Relaxed crystal structures

TiMo (Pm-3m), relaxed in PBE:
{"group": "Pm-3m", "cell": {"a": 3.165}, "sites": [["Ti", "1a", 0, 0, 0], ["Mo", "1b", 0.5, 0.5, 0.5]]}

NbMo4Si3 (C2/m), relaxed in PBE:
{"group": "I2/m", "cell": {"a": 9.754, "b": 4.969, "c": 9.727, "beta": 90.29}, "sites": [["Nb", "4i", 0.0786, 0, 0.2255], ["Mo", "4i", 0.778, 0, 0.0761], ["Mo", "4i", 0.4219, 0, 0.724], ["Mo", "4i", 0.7219, 0, 0.5762], ["Mo", "4h", 0, 0.2491, 0.5], ["Si", "4g", 0, 0.2524, 0], ["Si", "4i", 0.1691, 0, 0.6665], ["Si", "4i", 0.3371, 0, 0.1647]]}

Zr2TiMo3 (P63/mmc), relaxed in PBE:
{"group": "P6_3/mmc", "cell": {"a": 5.341, "c": 8.934}, "sites": [["Zr", "4f", "1/3", "2/3", 0.0633], ["Ti", "2a", 0, 0, 0], ["Mo", "6h", 0.8306, 0.6612, 0.25]]}

ZrTi2 (P63/mmc), relaxed in PBE:
{"group": "P6_3/mmc", "cell": {"a": 5.862, "c": 7.875}, "sites": [["Zr", "4f", "1/3", "2/3", 0.0703], ["Ti", "2a", 0, 0, 0], ["Ti", "6h", 0.8224, 0.6448, 0.25]]}

Zr2TiMo3 (R-3m), relaxed in PBE:
{"group": "R-3m", "cell": {"a": 5.318, "c": 13.514}, "sites": [["Zr", "6c", 0, 0, 0.3763], ["Ti", "3a", 0, 0, 0], ["Mo", "9d", 0.5, 0, 0.5]]}

Zr5Ti2Mo9Si2 (P3m1), relaxed in PBE:
{"group": "P3m1", "cell": {"a": 5.26, "c": 13.239}, "sites": [["Ti", "1a", 0, 0, 0], ["Ti", "1a", 0, 0, 0.6224], ["Zr", "1a", 0, 0, 0.3816], ["Zr", "1b", "1/3", "2/3", 0.0458], ["Zr", "1b", "1/3", "2/3", 0.2981], ["Zr", "1c", "2/3", "1/3", 0.9543], ["Zr", "1c", "2/3", "1/3", 0.7032], ["Si", "1c", "2/3", "1/3", 0.3385], ["Si", "1b", "1/3", "2/3", 0.665], ["Mo", "3d", 0.5002, 0.4998, 0.5033], ["Mo", "3d", 0.166, 0.834, 0.8273], ["Mo", "3d", 0.8334, 0.1666, 0.1727]]}

Zr6TiMo9Si2 (P-3m1), relaxed in PBE:
{"group": "P-3m1", "cell": {"a": 5.276, "c": 13.318}, "sites": [["Zr", "2c", 0, 0, 0.3779], ["Zr", "2d", "1/3", "2/3", 0.0452], ["Zr", "2d", "1/3", "2/3", 0.2951], ["Ti", "1a", 0, 0, 0], ["Mo", "3f", 0.5, 0, 0.5], ["Mo", "6i", 0.1667, 0.8333, 0.8288], ["Si", "2d", "1/3", "2/3", 0.664]]}
